Relaxed structures: Ti2GaGe3

One point defect at a time was put into Ti2GaGe3: Ti vacancy (site 1 of 2); Ga vacancy. The perfect cell has 54 atoms. Its lattice was held, and the atoms relaxed.

Ti2GaGe3 (Amm2), relaxed in PBEsol:
{"group": "Amm2", "cell": {"a": 3.661, "b": 3.639, "c": 13.987}, "sites": [["Ga", "2a", 0, 0, 0.3484], ["Ge", "2a", 0, 0, 0.6654], ["Ge", "2b", 0.5, 0, 0.5344], ["Ge", "2b", 0.5, 0, 0.8513], ["Ti", "2a", 0, 0, 0], ["Ti", "2b", 0.5, 0, 0.2]]}

A neutral Ti vacancy (site 1 of 2) in Ti2GaGe3 (Amm2), 54-atom cell, relaxed in r2SCAN:
{"group": "Amm2", "cell": {"a": 11.012, "b": 10.979, "c": 14.173}, "sites": [["Ga", "2a", 0, 0, 0.3494], ["Ga", "4c", 0.3323, 0, 0.3479], ["Ga", "4d", 0, 0.1625, 0.8566], ["Ga", "8f", 0.3344, 0.1686, 0.8488], ["Ge", "2a", 0, 0, 0.6653], ["Ge", "2b", 0.5, 0, 0.5345], ["Ge", "2b", 0.5, 0, 0.8513], ["Ge", "4c", 0.1671, 0, 0.537], ["Ge", "4c", 0.17, 0, 0.8527], ["Ge", "4c", 0.3337, 0, 0.6657], ["Ge", "4d", 0, 0.1672, 0.1638], ["Ge", "4e", 0.5, 0.1649, 0.35], ["Ge", "4e", 0.5, 0.1676, 0.0349], ["Ge", "8f", 0.1598, 0.1596, 0.0328], ["Ge", "8f", 0.1656, 0.1671, 0.3506], ["Ge", "8f", 0.3317, 0.1693, 0.1607], ["Ti", "2b", 0.5, 0, 0.1984], ["Ti", "4c", 0.1679, 0, 0.198], ["Ti", "4c", 0.3322, 0, 0.0005], ["Ti", "4d", 0, 0.1653, 0.5], ["Ti", "4e", 0.5, 0.1669, 0.7008], ["Ti", "8f", 0.1655, 0.1651, 0.7027], ["Ti", "8f", 0.333, 0.166, 0.4996]]}

A neutral Ti vacancy (site 1 of 2) in Ti2GaGe3 (Amm2), 54-atom cell, relaxed in PBEsol:
{"group": "Amm2", "cell": {"a": 10.982, "b": 10.917, "c": 13.987}, "sites": [["Ga", "2a", 0, 0, 0.3496], ["Ga", "4c", 0.3321, 0, 0.3479], ["Ga", "4d", 0, 0.1624, 0.8556], ["Ga", "8f", 0.3345, 0.1686, 0.8485], ["Ge", "2a", 0, 0, 0.6661], ["Ge", "2b", 0.5, 0, 0.5333], ["Ge", "2b", 0.5, 0, 0.8512], ["Ge", "4c", 0.1671, 0, 0.5357], ["Ge", "4c", 0.1701, 0, 0.8529], ["Ge", "4c", 0.3337, 0, 0.6666], ["Ge", "4d", 0, 0.1671, 0.1658], ["Ge", "4e", 0.5, 0.1647, 0.3503], ["Ge", "4e", 0.5, 0.1676, 0.0337], ["Ge", "8f", 0.1591, 0.1584, 0.0316], ["Ge", "8f", 0.1656, 0.1672, 0.351], ["Ge", "8f", 0.3316, 0.169, 0.1617], ["Ti", "2b", 0.5, 0, 0.1979], ["Ti", "4c", 0.1679, 0, 0.198], ["Ti", "4c", 0.3329, 0, 0.0011], ["Ti", "4d", 0, 0.1653, 0.501], ["Ti", "4e", 0.5, 0.167, 0.6999], ["Ti", "8f", 0.1656, 0.1653, 0.7018], ["Ti", "8f", 0.3328, 0.1663, 0.5006]]}

A neutral Ga vacancy in Ti2GaGe3 (Amm2), 54-atom cell, relaxed in r2SCAN:
{"group": "Amm2", "cell": {"a": 11.012, "b": 10.979, "c": 14.173}, "sites": [["Ga", "4c", 0.3333, 0, 0.0163], ["Ga", "4d", 0, 0.1666, 0.5146], ["Ga", "8f", 0.3282, 0.1712, 0.5152], ["Ge", "2a", 0, 0, 0.3298], ["Ge", "2b", 0.5, 0, 0.2021], ["Ge", "2b", 0.5, 0, 0.5173], ["Ge", "4c", 0.1647, 0, 0.1973], ["Ge", "4c", 0.1673, 0, 0.517], ["Ge", "4c", 0.3325, 0, 0.3299], ["Ge", "4d", 0, 0.1633, 0.8358], ["Ge", "4e", 0.5, 0.1663, 0.7017], ["Ge", "4e", 0.5, 0.1678, 0.0183], ["Ge", "8f", 0.1569, 0.1566, 0.0182], ["Ge", "8f", 0.1667, 0.1656, 0.7031], ["Ge", "8f", 0.3338, 0.1674, 0.832], ["Ti", "2a", 0, 0, 0.6643], ["Ti", "2b", 0.5, 0, 0.868], ["Ti", "4c", 0.1698, 0, 0.8673], ["Ti", "4c", 0.3338, 0, 0.6652], ["Ti", "4d", 0, 0.1708, 0.1684], ["Ti", "4e", 0.5, 0.1661, 0.3673], ["Ti", "8f", 0.1663, 0.1655, 0.3652], ["Ti", "8f", 0.3337, 0.167, 0.1665]]}

A neutral Ga vacancy in Ti2GaGe3 (Amm2), 54-atom cell, relaxed in PBEsol:
{"group": "Amm2", "cell": {"a": 10.982, "b": 10.917, "c": 13.987}, "sites": [["Ga", "4c", 0.3336, 0, 0.0158], ["Ga", "4d", 0, 0.1663, 0.5146], ["Ga", "8f", 0.3277, 0.172, 0.5151], ["Ge", "2a", 0, 0, 0.3313], ["Ge", "2b", 0.5, 0, 0.2012], ["Ge", "2b", 0.5, 0, 0.5177], ["Ge", "4c", 0.1646, 0, 0.1968], ["Ge", "4c", 0.1675, 0, 0.5173], ["Ge", "4c", 0.3325, 0, 0.3313], ["Ge", "4d", 0, 0.1634, 0.836], ["Ge", "4e", 0.5, 0.1665, 0.7007], ["Ge", "4e", 0.5, 0.1679, 0.0185], ["Ge", "8f", 0.1546, 0.1543, 0.0182], ["Ge", "8f", 0.167, 0.1658, 0.7014], ["Ge", "8f", 0.3337, 0.1675, 0.8331], ["Ti", "2a", 0, 0, 0.6655], ["Ti", "2b", 0.5, 0, 0.8669], ["Ti", "4c", 0.1697, 0, 0.8657], ["Ti", "4c", 0.3338, 0, 0.6662], ["Ti", "4d", 0, 0.1706, 0.1697], ["Ti", "4e", 0.5, 0.1661, 0.3666], ["Ti", "8f", 0.1661, 0.1658, 0.3647], ["Ti", "8f", 0.3336, 0.1666, 0.1674]]}
